Relaxed point defects in Zr5N6 (C2/m)

Each is one defect in a periodic cell, named by the atoms that it adds and removes. Nearby atoms may have rearranged, and its site needn't be the most stable one. Unless it was free, the lattice is the bulk crystal's, which may come from another functional.

One Zr vacancy (N36Zr29), relaxed in r2SCAN:
65
Lattice="0 9.662 0 -8.3852 -4.831 0.0038 -3.6864 0 10.4985" pbc="T T T"
Zr -5.546 0 0.045
Zr -5.71 3.316 0.048
Zr 0 3.27 0
Zr -5.71 6.346 0.048
Zr 0 6.392 0
N -1.92 3.122 1.233
N -1.92 6.54 1.233
N -7.468 -2.944 1.344
N -4.699 -1.7 1.266
N -7.316 0 1.274
N -1.773 0 1.264
N -4.699 1.7 1.266
N -7.468 2.944 1.344
N -4.574 4.831 1.272
Zr -9.26 -3.279 2.538
Zr -9.26 3.279 2.538
Zr -3.694 3.178 2.595
Zr -3.694 6.484 2.595
Zr -6.494 -1.604 2.654
Zr -6.494 1.604 2.654
N -8.465 4.831 3.944
N -8.301 -1.68 4.022
N -5.669 0 4.027
N -8.301 1.68 4.022
N -2.71 1.704 3.994
N -5.509 3.119 3.986
N -2.874 4.831 3.968
N -5.509 6.543 3.986
N -2.71 7.958 3.994
Zr -1.843 0 5.249
Zr -7.455 3.275 5.233
Zr -1.843 3.272 5.249
Zr -4.642 4.831 5.214
Zr -7.455 6.387 5.233
Zr -1.843 6.39 5.249
Zr -4.617 -1.556 5.269
Zr -7.43 0 5.288
Zr -4.617 1.556 5.269
N -9.361 -3.127 6.508
N -6.562 -1.712 6.517
N -9.198 0 6.534
N -6.562 1.712 6.517
N -9.361 3.127 6.508
N -3.771 3.151 6.48
N -6.403 4.831 6.475
N -3.771 6.511 6.48
N -3.607 0 6.558
Zr -5.578 3.227 7.849
Zr -5.578 6.435 7.849
Zr -8.377 -1.653 7.908
Zr -8.377 1.653 7.908
Zr -2.811 1.552 7.964
Zr -2.811 8.11 7.964
N -7.498 0 9.23
N -4.603 1.887 9.158
N -7.373 3.132 9.236
N -10.299 4.831 9.239
N -4.756 4.831 9.229
N -7.373 6.531 9.236
N -4.603 7.775 9.158
N -10.151 -1.709 9.269
N -10.151 1.709 9.269
Zr -6.362 -1.515 10.454
Zr -6.362 1.515 10.454
Zr -6.525 4.831 10.457

One N vacancy (N35Zr30), relaxed in r2SCAN:
65
Lattice="0 9.662 0 -8.3852 -4.831 0.0038 -3.6864 0 10.4985" pbc="T T T"
Zr -8.38 1.525 0.011
Zr -2.806 1.539 0.014
Zr -5.598 3.28 0.006
Zr -0.013 3.303 0.008
Zr -2.765 4.801 0.037
N -7.509 3.165 1.249
N -4.73 -1.716 1.261
N -7.352 0.004 1.282
N -1.741 0.016 1.292
N -4.713 1.694 1.258
N -1.915 3.14 1.264
N -4.584 4.838 1.268
N -1.912 6.525 1.264
Zr -6.523 1.618 2.615
Zr -3.726 3.23 2.63
Zr -3.72 6.459 2.626
Zr -0.924 8.054 2.614
Zr -6.468 -1.546 2.677
Zr -1.01 1.623 2.679
N -8.314 -1.699 3.984
N -5.661 0.014 3.961
N -8.317 1.705 3.99
N -2.734 1.696 3.987
N -5.525 3.152 4.009
N -8.47 4.843 3.973
N -2.881 4.836 3.964
N -5.522 6.533 3.991
N -2.727 7.979 3.992
Zr -7.439 0.012 5.249
Zr -4.645 1.551 5.243
Zr -7.431 6.393 5.25
Zr -1.843 6.381 5.247
Zr -10.223 -1.532 5.261
Zr -4.644 -1.542 5.263
Zr -7.426 3.291 5.253
Zr -10.226 4.825 5.271
Zr -4.634 4.841 5.263
N -9.348 -3.135 6.507
N -6.551 -1.684 6.5
N -9.208 0.012 6.537
N -3.603 -0.001 6.545
N -6.554 1.7 6.506
N -9.341 3.146 6.511
N -3.756 3.144 6.514
N -6.412 4.827 6.514
N -3.748 6.519 6.503
Zr -8.349 -1.593 7.857
Zr -8.35 1.612 7.871
Zr -2.767 1.629 7.879
Zr -5.557 3.217 7.89
Zr -5.553 6.436 7.896
Zr -2.765 8.015 7.853
N -10.166 -1.7 9.243
N -7.507 -0.001 9.226
N -10.152 1.69 9.245
N -4.558 1.687 9.244
N -10.301 4.842 9.25
N -4.7 4.815 9.221
N -7.376 6.514 9.229
N -4.581 7.981 9.232
N -7.353 3.134 9.256
Zr -9.158 6.354 10.403
Zr -3.751 9.563 10.402
Zr -6.487 -1.559 10.483
Zr -9.282 -0.016 10.5
